Relaxed structures from a DFT study of the fcc Al(111) / Si-terminated fluorite CoSi2(111) junction

They can include metastable forms and reference structures, such as a clean host or a free molecule. Learned potentials proposed many of the starting structures, and made any amorphous part.

The stack (32 Al, 16 Co and 32 Si atoms), relaxed in r2SCAN under constraints:
80
Lattice="7.4953 0 0 -3.7477 6.4911 0 0 0 35" pbc="T T F"
Al 3.212 0.618 6.5
Al 0.535 1.546 6.5
Al 5.354 2.473 6.5
Al 2.677 3.4 6.5
Al 0 4.327 6.5
Al -2.677 5.255 6.5
Al 2.142 6.182 6.5
Al 1.606 0.309 8.802
Al 6.425 1.236 8.802
Al 3.748 2.164 8.802
Al 1.071 3.091 8.802
Al -1.606 4.018 8.802
Al 3.212 4.946 8.802
Al 0.535 5.873 8.802
Al 2.144 1.83 11.104
Al -0.551 2.799 11.098
Al 4.293 3.714 11.143
Al 1.63 4.653 11.102
Al -1.068 5.571 11.137
Al 3.748 6.486 11.137
Al 4.823 0.923 11.163
Al 0.503 1.597 13.373
Al 2.641 3.359 13.378
Al 0.057 4.334 13.37
Al 3.191 0.604 13.525
Al 5.346 2.499 13.53
Al -2.677 5.26 13.47
Al 2.161 6.178 13.524
Al 1.135 0.504 15.669
Al 4.823 0.927 15.691
Al -1.212 4.336 15.664
Al 3.279 4.465 15.666
Si 1.071 3.101 17.352
Si 4.81 3.087 17.367
Si -0.791 6.344 17.376
Si 2.941 6.36 17.377
Co 4.818 0.935 18.012
Co 1.076 0.954 17.999
Co -0.791 4.171 17.994
Co 2.93 4.177 17.994
Si -0.798 2.023 18.838
Si 2.94 2.023 18.838
Si -2.676 5.263 18.845
Si 1.071 5.254 18.837
Si 1.072 0.934 20.344
Si -0.801 4.176 20.342
Si 2.943 4.177 20.343
Si 4.819 0.931 20.353
Co -0.804 2.012 21.107
Co 2.946 2.014 21.108
Co -2.677 5.258 21.104
Co 1.07 5.259 21.106
Si 1.071 3.096 21.887
Si 4.819 3.096 21.886
Si -0.803 6.341 21.886
Si 2.945 6.339 21.886
Si -0.803 2.014 23.413
Si 2.944 2.014 23.413
Si -2.677 5.259 23.413
Si 1.07 5.259 23.413
Co 1.07 3.096 24.187
Co 4.818 3.096 24.187
Co -0.803 6.341 24.187
Co 2.944 6.341 24.187
Si 1.07 0.932 24.961
Si 4.818 0.932 24.961
Si -0.803 4.178 24.961
Si 2.944 4.178 24.961
Si 1.07 3.096 26.489
Si 4.818 3.096 26.489
Si -0.803 6.341 26.489
Si 2.944 6.341 26.489
Co 1.07 0.932 27.263
Co 4.818 0.932 27.263
Co -0.803 4.178 27.263
Co 2.944 4.178 27.263
Si -0.803 2.014 28.037
Si 2.944 2.014 28.037
Si -2.677 5.259 28.037
Si 1.07 5.259 28.037

The stack (32 Al, 16 Co and 32 Si atoms), relaxed in r2SCAN under constraints:
80
Lattice="7.4953 0 0 -3.7477 6.4911 0 0 0 35" pbc="T T F"
Al 3.212 0.618 6.5
Al 0.535 1.546 6.5
Al 5.354 2.473 6.5
Al 2.677 3.4 6.5
Al 0 4.327 6.5
Al -2.677 5.255 6.5
Al 2.142 6.182 6.5
Al 1.606 0.309 8.802
Al 6.425 1.236 8.802
Al 3.748 2.164 8.802
Al 1.071 3.091 8.802
Al -1.606 4.018 8.802
Al 3.212 4.946 8.802
Al 0.535 5.873 8.802
Al 4.829 0.928 11.131
Al 2.141 1.859 11.133
Al -0.533 2.782 11.062
Al 4.269 3.729 11.14
Al 1.634 4.647 11.139
Al -1.072 5.558 11.128
Al 3.743 6.466 11.148
Al 0.472 1.544 13.374
Al 5.379 2.511 13.375
Al 0.025 4.284 13.367
Al 3.212 0.616 13.465
Al 2.671 3.354 13.536
Al -2.647 5.272 13.535
Al 2.108 6.208 13.532
Al 4.74 1.434 15.672
Al 1.722 1.508 15.671
Al 3.205 4.948 15.696
Al -0.591 5.356 15.674
Si -0.545 2.766 17.347
Si 3.206 2.784 17.369
Si -2.43 6.009 17.38
Si 1.339 6.003 17.378
Co 1.317 1.694 17.997
Co 5.088 1.694 17.998
Co -0.544 4.914 18.002
Co 3.203 4.932 18.022
Si 3.203 0.605 18.848
Si 6.949 0.615 18.841
Si 1.324 3.843 18.841
Si 5.084 3.846 18.842
Si 1.33 1.692 20.346
Si 5.079 1.692 20.346
Si -0.543 4.934 20.348
Si 3.205 4.937 20.358
Co 3.205 0.61 21.108
Co 6.952 0.61 21.11
Co 1.332 3.856 21.111
Co 5.078 3.855 21.112
Si -0.543 2.773 21.89
Si 3.205 2.772 21.89
Si -2.417 6.019 21.89
Si 1.331 6.02 21.89
Si 3.207 0.61 23.417
Si 6.954 0.61 23.417
Si 1.333 3.856 23.417
Si 5.081 3.856 23.417
Co -0.541 2.774 24.191
Co 3.207 2.774 24.191
Co -2.415 6.019 24.191
Co 1.333 6.019 24.191
Si 1.333 1.692 24.965
Si 5.081 1.692 24.965
Si -0.541 4.938 24.965
Si 3.207 4.938 24.965
Si -0.541 2.774 26.493
Si 3.207 2.774 26.493
Si -2.415 6.019 26.493
Si 1.333 6.019 26.493
Co 1.333 1.692 27.267
Co 5.081 1.692 27.267
Co -0.541 4.938 27.267
Co 3.207 4.938 27.267
Si 3.207 0.61 28.041
Si 6.954 0.61 28.041
Si 1.333 3.856 28.041
Si 5.081 3.856 28.041

The stack (32 Al, 16 Co and 32 Si atoms), relaxed in r2SCAN under constraints:
80
Lattice="7.4953 0 0 -3.7477 6.4911 0 0 0 35" pbc="T T F"
Al 3.212 0.618 6.5
Al 0.535 1.546 6.5
Al 5.354 2.473 6.5
Al 2.677 3.4 6.5
Al 0 4.327 6.5
Al -2.677 5.255 6.5
Al 2.142 6.182 6.5
Al 1.606 0.309 8.802
Al 6.425 1.236 8.802
Al 3.748 2.164 8.802
Al 1.071 3.091 8.802
Al -1.606 4.018 8.802
Al 3.212 4.946 8.802
Al 0.535 5.873 8.802
Al 0.03 0.009 11.136
Al 4.823 0.932 11.143
Al 2.139 1.827 11.13
Al -0.536 2.776 11.139
Al 4.295 3.703 11.141
Al 1.61 4.641 11.059
Al -1.083 5.582 11.128
Al 2.614 3.384 13.349
Al 0.02 4.385 13.348
Al 2.186 6.149 13.363
Al 3.234 0.634 13.508
Al 0.498 1.584 13.527
Al -2.679 5.212 13.511
Al 5.344 2.468 13.584
Al 1.574 0.283 15.696
Al 5.036 0.486 15.673
Al -0.377 3.266 15.673
Al 3.764 3.708 15.667
Si 1.578 2.465 17.33
Si -0.337 5.693 17.339
Si 3.42 5.744 17.336
Si 5.301 2.467 17.395
Co 1.554 0.309 18.036
Co 5.288 0.301 17.995
Co -0.309 3.54 17.997
Co 3.43 3.566 17.988
Si -0.316 1.382 18.841
Si 3.421 1.389 18.84
Si -2.192 4.64 18.842
Si 1.555 4.632 18.823
Si 5.298 0.299 20.341
Si -0.317 3.544 20.342
Si 3.427 3.551 20.338
Si 1.554 0.302 20.36
Co -0.325 1.38 21.108
Co 3.429 1.388 21.107
Co -2.191 4.624 21.108
Co 1.553 4.628 21.1
Si 1.551 2.466 21.884
Si 5.301 2.464 21.884
Si -0.318 5.712 21.883
Si 3.426 5.707 21.884
Si -0.322 1.382 23.412
Si 3.426 1.382 23.412
Si -2.195 4.628 23.412
Si 1.552 4.628 23.412
Co 1.552 2.464 24.186
Co 5.3 2.464 24.186
Co -0.322 5.709 24.186
Co 3.426 5.709 24.186
Si 1.552 0.3 24.959
Si 5.3 0.3 24.959
Si -0.322 3.546 24.959
Si 3.426 3.546 24.959
Si 1.552 2.464 26.488
Si 5.3 2.464 26.488
Si -0.322 5.709 26.488
Si 3.426 5.709 26.488
Co 1.552 0.3 27.261
Co 5.3 0.3 27.261
Co -0.322 3.546 27.261
Co 3.426 3.546 27.261
Si -0.322 1.382 28.035
Si 3.426 1.382 28.035
Si -2.195 4.628 28.035
Si 1.552 4.628 28.035

The stack (33 Al, 16 Co and 32 Si atoms), relaxed in r2SCAN under constraints:
81
Lattice="7.4953 0 0 -3.7477 6.4911 0 0 0 35" pbc="T T F"
Al 3.212 0.618 6.5
Al 0.535 1.546 6.5
Al 5.354 2.473 6.5
Al 2.677 3.4 6.5
Al 0 4.327 6.5
Al -2.677 5.255 6.5
Al 2.142 6.182 6.5
Al 1.606 0.309 8.802
Al 6.425 1.236 8.802
Al 3.748 2.164 8.802
Al 1.071 3.091 8.802
Al -1.606 4.018 8.802
Al 3.212 4.946 8.802
Al 0.535 5.873 8.802
Al -0.007 0.035 11.101
Al 4.802 0.895 11.104
Al -0.522 2.774 11.11
Al 4.273 3.712 11.103
Al 1.649 4.63 11.102
Al -1.061 5.573 11.111
Al 2.15 1.852 11.209
Al 5.336 2.398 13.337
Al 0.073 4.345 13.34
Al -2.729 5.311 13.335
Al 2.144 6.181 13.508
Al 3.201 0.608 13.574
Al 0.532 1.558 13.574
Al 2.696 3.393 13.57
Al -1.617 4.017 15.289
Al 5.934 1.359 15.815
Al 2.143 1.867 15.828
Al 3.553 5.313 15.817
Al 0.657 5.408 15.821
Si 0.269 0.78 17.554
Si 4.013 0.791 17.557
Si 2.129 4.03 17.554
Si -1.609 4.032 17.7
Co 2.137 1.869 18.172
Co 5.889 1.854 18.232
Co 0.273 5.123 18.236
Co 3.998 5.117 18.232
Si 0.271 2.946 19.032
Si 4.004 2.946 19.031
Si -1.611 6.203 19.032
Si 2.137 6.194 19.067
Si 2.137 1.862 20.536
Si 5.886 1.861 20.556
Si 0.265 5.109 20.558
Si 4.009 5.108 20.556
Co 0.268 2.941 21.306
Co 4.007 2.94 21.305
Co -1.611 6.194 21.305
Co 2.138 6.19 21.326
Si 0.266 0.782 22.091
Si 4.008 0.78 22.091
Si -1.611 4.026 22.088
Si 2.138 4.024 22.091
Si 0.264 2.944 23.617
Si 4.011 2.944 23.617
Si -1.61 6.189 23.617
Si 2.137 6.189 23.617
Co 0.264 0.78 24.39
Co 4.011 0.78 24.39
Co -1.61 4.025 24.39
Co 2.137 4.025 24.39
Si 2.137 1.862 25.164
Si 5.885 1.862 25.164
Si 0.264 5.107 25.164
Si 4.011 5.107 25.164
Si 0.264 0.78 26.693
Si 4.011 0.78 26.693
Si -1.61 4.025 26.693
Si 2.137 4.025 26.693
Co 2.137 1.862 27.466
Co 5.885 1.862 27.466
Co 0.264 5.107 27.466
Co 4.011 5.107 27.466
Si 0.264 2.944 28.24
Si 4.011 2.944 28.24
Si -1.61 6.189 28.24
Si 2.137 6.189 28.24

The stack (33 Al, 16 Co and 32 Si atoms), relaxed in r2SCAN under constraints:
81
Lattice="7.4953 0 0 -3.7477 6.4911 0 0 0 35" pbc="T T F"
Al 3.212 0.618 6.5
Al 0.535 1.546 6.5
Al 5.354 2.473 6.5
Al 2.677 3.4 6.5
Al 0 4.327 6.5
Al -2.677 5.255 6.5
Al 2.142 6.182 6.5
Al 1.606 0.309 8.802
Al 6.425 1.236 8.802
Al 3.748 2.164 8.802
Al 1.071 3.091 8.802
Al -1.606 4.018 8.802
Al 3.212 4.946 8.802
Al 0.535 5.873 8.802
Al 4.839 0.921 11.119
Al 2.138 1.836 11.128
Al -0.53 2.78 11.126
Al 4.285 3.72 11.117
Al 1.598 4.627 11.119
Al -1.077 5.577 11.12
Al -3.746 6.49 11.137
Al 3.26 0.611 13.447
Al 5.34 2.527 13.427
Al 2.676 3.376 13.403
Al -0.02 4.328 13.437
Al 2.133 6.144 13.449
Al 0.515 1.525 13.452
Al -2.689 5.259 13.521
Al 6.107 1.226 15.629
Al 1.064 3.174 15.623
Al 1.805 0.402 15.691
Al 4.124 3.635 15.688
Al 0.496 5.758 15.842
Si 4.032 1.597 17.39
Si -1.559 4.84 17.382
Si 2.311 4.792 17.404
Si 0.319 1.587 17.484
Co 5.912 0.472 17.945
Co 0.361 3.793 17.946
Co 2.177 0.512 18.086
Co 4.12 3.737 18.07
Si -1.524 2.663 18.861
Si 2.217 2.685 18.893
Si 0.314 5.919 18.897
Si 4.07 5.903 18.885
Si 2.203 0.512 20.41
Si 5.947 0.504 20.355
Si 0.339 3.764 20.355
Si 4.089 3.752 20.399
Co -1.524 2.667 21.12
Co 2.205 2.682 21.142
Co 0.334 5.92 21.143
Co 4.07 5.921 21.139
Si 0.336 1.592 21.93
Si 4.088 1.596 21.922
Si -1.541 4.834 21.923
Si 2.201 4.841 21.928
Si -1.541 2.676 23.449
Si 2.207 2.676 23.449
Si -3.415 5.921 23.449
Si 0.333 5.921 23.449
Co 0.333 1.594 24.223
Co 4.081 1.594 24.223
Co -1.541 4.839 24.223
Co 2.207 4.839 24.223
Si 2.207 0.512 24.997
Si 5.954 0.512 24.997
Si 0.333 3.757 24.997
Si 4.081 3.757 24.997
Si 0.333 1.594 26.525
Si 4.081 1.594 26.525
Si -1.541 4.839 26.525
Si 2.207 4.839 26.525
Co 2.207 0.512 27.299
Co 5.954 0.512 27.299
Co 0.333 3.757 27.299
Co 4.081 3.757 27.299
Si -1.541 2.676 28.072
Si 2.207 2.676 28.072
Si -3.415 5.921 28.072
Si 0.333 5.921 28.072

The stack (33 Al, 16 Co and 32 Si atoms), relaxed in r2SCAN under constraints:
81
Lattice="7.4953 0 0 -3.7477 6.4911 0 0 0 35" pbc="T T F"
Al 3.212 0.618 6.5
Al 0.535 1.546 6.5
Al 5.354 2.473 6.5
Al 2.677 3.4 6.5
Al 0 4.327 6.5
Al -2.677 5.255 6.5
Al 2.142 6.182 6.5
Al 1.606 0.309 8.802
Al 6.425 1.236 8.802
Al 3.748 2.164 8.802
Al 1.071 3.091 8.802
Al -1.606 4.018 8.802
Al 3.212 4.946 8.802
Al 0.535 5.873 8.802
Al 7.486 0.01 11.133
Al 4.852 0.914 11.103
Al 2.122 1.863 11.125
Al -0.531 2.783 11.113
Al 4.272 3.67 11.132
Al -1.084 5.545 11.084
Al 1.607 4.621 11.17
Al 3.219 0.613 13.294
Al -0.064 4.348 13.442
Al -2.733 5.2 13.391
Al 0.508 1.57 13.469
Al 5.36 2.437 13.477
Al 2.692 3.378 13.59
Al 2.095 6.135 13.55
Al 1.788 0.251 15.449
Al 4.038 1.41 15.702
Al 6.712 1.022 15.849
Al 1.019 3.699 15.777
Al 5.066 3.963 15.827
Si 3.036 3.003 17.466
Si 1.191 6.177 17.462
Si -0.746 2.944 17.584
Si -2.687 6.156 17.653
Co 3.012 0.786 17.937
Co 1.158 4.037 18.116
Co 4.881 4.025 18.234
Co 6.741 0.781 18.259
Si 4.847 1.844 18.996
Si 1.164 1.867 18.964
Si -0.716 5.133 18.954
Si 2.989 5.098 19.022
Si 3.005 0.773 20.437
Si 6.747 0.773 20.545
Si 1.132 4.018 20.485
Si 4.877 4.014 20.533
Co 1.147 1.854 21.236
Co -0.735 5.111 21.231
Co 4.859 1.845 21.262
Co 2.998 5.093 21.277
Si -0.741 2.938 22.03
Si 3 2.932 22.048
Si -2.611 6.183 22.038
Si 1.124 6.18 22.046
Si 1.128 1.852 23.564
Si 4.876 1.852 23.564
Si -0.746 5.098 23.564
Si 3.002 5.098 23.564
Co -0.746 2.934 24.338
Co 3.002 2.934 24.338
Co -2.62 6.179 24.338
Co 1.128 6.179 24.338
Si 3.002 0.77 25.112
Si 6.749 0.77 25.112
Si 1.128 4.016 25.112
Si 4.876 4.016 25.112
Si -0.746 2.934 26.64
Si 3.002 2.934 26.64
Si -2.62 6.179 26.64
Si 1.128 6.179 26.64
Co 3.002 0.77 27.414
Co 6.749 0.77 27.414
Co 1.128 4.016 27.414
Co 4.876 4.016 27.414
Si 1.128 1.852 28.188
Si 4.876 1.852 28.188
Si -0.746 5.098 28.188
Si 3.002 5.098 28.188

The stack (34 Al, 16 Co and 32 Si atoms), relaxed in r2SCAN under constraints:
82
Lattice="7.4953 0 0 -3.7477 6.4911 0 0 0 35" pbc="T T F"
Al 3.212 0.618 6.5
Al 0.535 1.546 6.5
Al 5.354 2.473 6.5
Al 2.677 3.4 6.5
Al 0 4.327 6.5
Al -2.677 5.255 6.5
Al 2.142 6.182 6.5
Al 1.606 0.309 8.802
Al 6.425 1.236 8.802
Al 3.748 2.164 8.802
Al 1.071 3.091 8.802
Al -1.606 4.018 8.802
Al 3.212 4.946 8.802
Al 0.535 5.873 8.802
Al 4.803 0.932 11.11
Al 2.169 1.847 11.123
Al -0.548 2.794 11.111
Al 4.259 3.722 11.088
Al 1.59 4.613 11.111
Al 3.742 6.488 11.097
Al -1.079 5.578 11.164
Al 0.564 1.541 13.351
Al 5.27 2.525 13.384
Al -2.692 5.225 13.443
Al 2.111 6.155 13.372
Al 2.643 3.417 13.531
Al 0.007 4.338 13.472
Al 3.225 0.62 13.561
Al 6.382 1.282 15.419
Al 1.428 0.074 15.698
Al 1.015 2.784 15.809
Al -1.48 4.112 15.791
Al 3.84 2.331 15.926
Al 2.392 5.15 15.886
Si 0.363 4.441 17.644
Si 2.201 1.238 17.729
Si 4.044 4.37 17.663
Si 5.877 1.147 17.785
Co -1.567 5.496 18.054
Co 0.296 2.275 18.292
Co 2.197 5.472 18.344
Co 4.035 2.248 18.394
Si 0.322 0.085 19.094
Si 4.036 0.058 19.107
Si -1.568 3.355 19.111
Si 2.166 3.338 19.178
Si 0.297 2.249 20.63
Si -1.575 5.492 20.569
Si 4.045 2.246 20.682
Si 2.177 5.489 20.657
Co 0.316 0.079 21.367
Co 4.034 0.066 21.378
Co -1.572 3.347 21.379
Co 2.164 3.325 21.421
Si 2.173 1.156 22.182
Si 5.924 1.164 22.167
Si 0.293 4.409 22.185
Si 4.049 4.415 22.18
Si 0.296 0.079 23.701
Si 4.043 0.079 23.701
Si -1.578 3.325 23.701
Si 2.17 3.325 23.701
Co 2.17 1.161 24.475
Co 5.917 1.161 24.475
Co 0.296 4.407 24.475
Co 4.043 4.407 24.475
Si 0.296 2.243 25.248
Si 4.043 2.243 25.248
Si -1.578 5.489 25.248
Si 2.17 5.489 25.248
Si 2.17 1.161 26.777
Si 5.917 1.161 26.777
Si 0.296 4.407 26.777
Si 4.043 4.407 26.777
Co 0.296 2.243 27.551
Co 4.043 2.243 27.551
Co -1.578 5.489 27.551
Co 2.17 5.489 27.551
Si 0.296 0.079 28.324
Si 4.043 0.079 28.324
Si -1.578 3.325 28.324
Si 2.17 3.325 28.324

The stack (35 Al, 16 Co and 32 Si atoms), relaxed in r2SCAN under constraints:
83
Lattice="7.4953 0 0 -3.7477 6.4911 0 0 0 35" pbc="T T F"
Al 3.212 0.618 6.5
Al 0.535 1.546 6.5
Al 5.354 2.473 6.5
Al 2.677 3.4 6.5
Al 0 4.327 6.5
Al -2.677 5.255 6.5
Al 2.142 6.182 6.5
Al 1.606 0.309 8.802
Al 6.425 1.236 8.802
Al 3.748 2.164 8.802
Al 1.071 3.091 8.802
Al -1.606 4.018 8.802
Al 3.212 4.946 8.802
Al 0.535 5.873 8.802
Al 0.005 0.012 11.095
Al 4.825 0.917 11.093
Al 2.131 1.87 11.12
Al -0.55 2.782 11.097
Al 4.273 3.698 11.122
Al 1.619 4.641 11.118
Al -1.072 5.565 11.085
Al 3.217 0.641 13.391
Al 5.334 2.442 13.446
Al -0.008 4.305 13.389
Al -2.715 5.266 13.391
Al 2.161 6.194 13.441
Al 0.49 1.569 13.452
Al 2.663 3.403 13.469
Al 1.67 0.366 15.592
Al -1.706 4.064 15.592
Al 0.526 5.786 15.59
Al 3.697 2.069 15.825
Al 0.985 3.176 15.828
Al 3.299 4.968 15.827
Al 6.41 1.242 16.023
Si 0.711 0.152 17.837
Si 4.574 0.214 17.84
Si -1.05 3.331 17.84
Si 2.659 3.396 17.814
Co 2.643 1.239 18.292
Co 0.802 4.488 18.296
Co 4.535 4.46 18.291
Co 6.408 1.233 18.527
Si 0.802 2.32 19.231
Si 4.52 2.322 19.23
Si 2.66 5.543 19.231
Si -1.087 5.559 19.165
Si 2.661 1.224 20.689
Si 0.788 4.477 20.692
Si 4.54 4.473 20.69
Si 6.412 1.227 20.8
Co -1.084 5.553 21.438
Co 0.804 2.32 21.48
Co 4.52 2.314 21.479
Co 2.667 5.535 21.48
Si 0.798 0.141 22.263
Si 4.531 0.137 22.263
Si -1.087 3.398 22.263
Si 2.663 3.39 22.277
Si 0.792 2.308 23.787
Si 4.54 2.308 23.787
Si -1.081 5.554 23.787
Si 2.666 5.554 23.787
Co 0.792 0.145 24.561
Co 4.54 0.145 24.561
Co -1.081 3.39 24.561
Co 2.666 3.39 24.561
Si 2.666 1.226 25.334
Si 6.414 1.226 25.334
Si 0.792 4.472 25.334
Si 4.54 4.472 25.334
Si 0.792 0.145 26.863
Si 4.54 0.145 26.863
Si -1.081 3.39 26.863
Si 2.666 3.39 26.863
Co 2.666 1.226 27.636
Co 6.414 1.226 27.636
Co 0.792 4.472 27.636
Co 4.54 4.472 27.636
Si 0.792 2.308 28.41
Si 4.54 2.308 28.41
Si -1.081 5.554 28.41
Si 2.666 5.554 28.41

One of the parted halves (35 Al atoms), relaxed in r2SCAN with the first 14 atoms held:
35
Lattice="7.4953 0 0 -3.7477 6.4911 0 0 0 35" pbc="T T F"
Al 3.212 0.618 6.5
Al 0.535 1.546 6.5
Al 5.354 2.473 6.5
Al 2.677 3.4 6.5
Al 0 4.327 6.5
Al -2.677 5.255 6.5
Al 2.142 6.182 6.5
Al 1.606 0.309 8.802
Al 6.425 1.236 8.802
Al 3.748 2.164 8.802
Al 1.071 3.091 8.802
Al -1.606 4.018 8.802
Al 3.212 4.946 8.802
Al 0.535 5.873 8.802
Al 7.478 0.003 11.138
Al 4.801 0.93 11.138
Al 2.124 1.857 11.138
Al -0.553 2.785 11.137
Al 4.265 3.712 11.137
Al 1.588 4.639 11.138
Al -1.088 5.567 11.138
Al 3.178 0.622 13.473
Al 0.501 1.549 13.473
Al 5.319 2.477 13.473
Al 2.642 3.404 13.473
Al -0.035 4.331 13.473
Al -2.712 5.258 13.473
Al 2.107 6.186 13.473
Al 1.562 0.316 15.811
Al 6.38 1.243 15.812
Al 3.703 2.17 15.814
Al 1.027 3.098 15.811
Al -1.65 4.025 15.812
Al 3.168 4.952 15.813
Al 0.491 5.88 15.812

One of the parted halves (16 Co and 32 Si atoms), relaxed in r2SCAN with the first 24 atoms held:
48
Lattice="7.4953 0 0 -3.7477 6.4911 0 0 0 35" pbc="T T F"
Si -0.803 2.014 23.413
Si 2.944 2.014 23.413
Si -2.677 5.259 23.413
Si 1.07 5.259 23.413
Co 1.07 3.096 24.187
Co 4.818 3.096 24.187
Co -0.803 6.341 24.187
Co 2.944 6.341 24.187
Si 1.07 0.932 24.961
Si 4.818 0.932 24.961
Si -0.803 4.178 24.961
Si 2.944 4.178 24.961
Si 1.07 3.096 26.489
Si 4.818 3.096 26.489
Si -0.803 6.341 26.489
Si 2.944 6.341 26.489
Co 1.07 0.932 27.263
Co 4.818 0.932 27.263
Co -0.803 4.178 27.263
Co 2.944 4.178 27.263
Si -0.803 2.014 28.037
Si 2.944 2.014 28.037
Si -2.677 5.259 28.037
Si 1.07 5.259 28.037
Si 1.069 3.082 17.389
Si 4.817 3.082 17.388
Si -0.805 6.327 17.388
Si 2.943 6.328 17.388
Co 4.817 0.913 18.049
Co 1.069 0.913 18.052
Co -0.804 4.159 18.051
Co 2.943 4.159 18.051
Si -0.805 1.995 18.816
Si 2.944 1.995 18.817
Si -2.678 5.24 18.817
Si 1.069 5.24 18.817
Si 1.07 0.92 20.339
Si 4.818 0.92 20.337
Si -0.804 4.166 20.339
Si 2.944 4.166 20.338
Co -0.804 2.002 21.119
Co 2.944 2.002 21.119
Co -2.678 5.248 21.119
Co 1.07 5.248 21.119
Si 1.07 3.082 21.875
Si 4.818 3.082 21.875
Si -0.804 6.327 21.875
Si 2.944 6.328 21.875
